Relaxed surfaces of KLuO2 (R-3m)

Miller indices refer to the conventional cell with roughly a = 3.4 Å, c = 18.5 Å. A slab's termination, or an adsorbate's site, needn't be the most stable one. Unless it was free, the lattice is the bulk crystal's, which may come from another functional.

A (10-11) slab (10 K, 10 Lu and 20 O atoms), relaxed in r2SCAN:
40
Lattice="6.4783 0 0 1.7546 6.5106 0 0 0 29.981" pbc="T T F"
K 2.335 6.364 7.348
O 2.545 0.998 8.489
O 3.427 4.377 8.512
Lu 3.948 2.434 9.298
Lu 4.931 5.648 9.371
O 4.921 0.442 9.99
O 5.736 3.665 10.045
K 0.8 1.562 10.476
K 1.675 4.757 10.507
O 3.289 2.595 11.318
O 4.196 5.862 11.346
Lu 4.143 0.638 12.116
Lu 5.003 3.881 12.125
O 5.779 1.936 12.891
O 6.655 5.188 12.886
K 1.749 3.017 13.517
K 2.633 6.278 13.509
O 3.33 0.85 14.2
O 4.198 4.104 14.214
Lu 4.994 2.146 14.99
Lu 5.871 5.401 14.99
O 5.79 0.187 15.767
O 6.657 3.442 15.781
K 1.76 1.275 16.464
K 2.631 4.525 16.472
O 4.208 2.356 17.09
O 5.087 5.615 17.095
Lu 4.985 0.411 17.856
Lu 5.844 3.654 17.865
O 7.546 4.941 18.635
O 6.698 1.697 18.663
K 2.709 2.73 19.505
K 3.589 6.046 19.474
O 4.251 0.627 19.936
O 5.066 3.85 19.991
Lu 6.811 5.154 20.61
Lu 6.04 1.857 20.683
O 0.964 3.294 21.492
O 1.837 6.425 21.469
K 2.929 4.439 22.633
